Relaxed crystal structures

BeGeSb2 (I-42d), relaxed in r2SCAN+rVV10:
{"group": "I-42d", "cell": {"a": 5.851, "c": 11.755}, "sites": [["Be", "4a", 0, 0, 0], ["Ge", "4b", 0, 0, 0.5], ["Sb", "8d", 0.22, 0.25, 0.125]]}

Sr2Si (Pnma), relaxed in r2SCAN+rVV10:
{"group": "Pnma", "cell": {"a": 8.073, "b": 5.129, "c": 9.534}, "sites": [["Sr", "4c", 0.0183, 0.25, 0.1753], ["Sr", "4c", 0.152, 0.25, 0.5786], ["Si", "4c", 0.2533, 0.25, 0.8986]]}

Sr2Pb (Pnma), relaxed in r2SCAN+rVV10:
{"group": "Pnma", "cell": {"a": 8.42, "b": 5.411, "c": 10.106}, "sites": [["Sr", "4c", 0.0197, 0.25, 0.1817], ["Sr", "4c", 0.1569, 0.25, 0.5751], ["Pb", "4c", 0.2509, 0.25, 0.8954]]}

Sr2Si (Fm-3m), relaxed in r2SCAN+rVV10:
{"group": "Fm-3m", "cell": {"a": 7.6}, "sites": [["Si", "4a", 0, 0, 0], ["Sr", "8c", 0.25, 0.25, 0.25]]}

Ca2Si (Pnma), relaxed in r2SCAN+rVV10:
{"group": "Pnma", "cell": {"a": 7.565, "b": 4.805, "c": 8.976}, "sites": [["Ca", "4c", 0.0193, 0.25, 0.1791], ["Ca", "4c", 0.1551, 0.25, 0.575], ["Si", "4c", 0.253, 0.25, 0.896]]}

MgGeAs2 (I-42d), relaxed in PBEsol:
{"group": "I-42d", "cell": {"a": 5.969, "c": 11.046}, "sites": [["Mg", "4a", 0, 0, 0], ["Ge", "4b", 0, 0, 0.5], ["As", "8d", 0.2751, 0.25, 0.125]]}
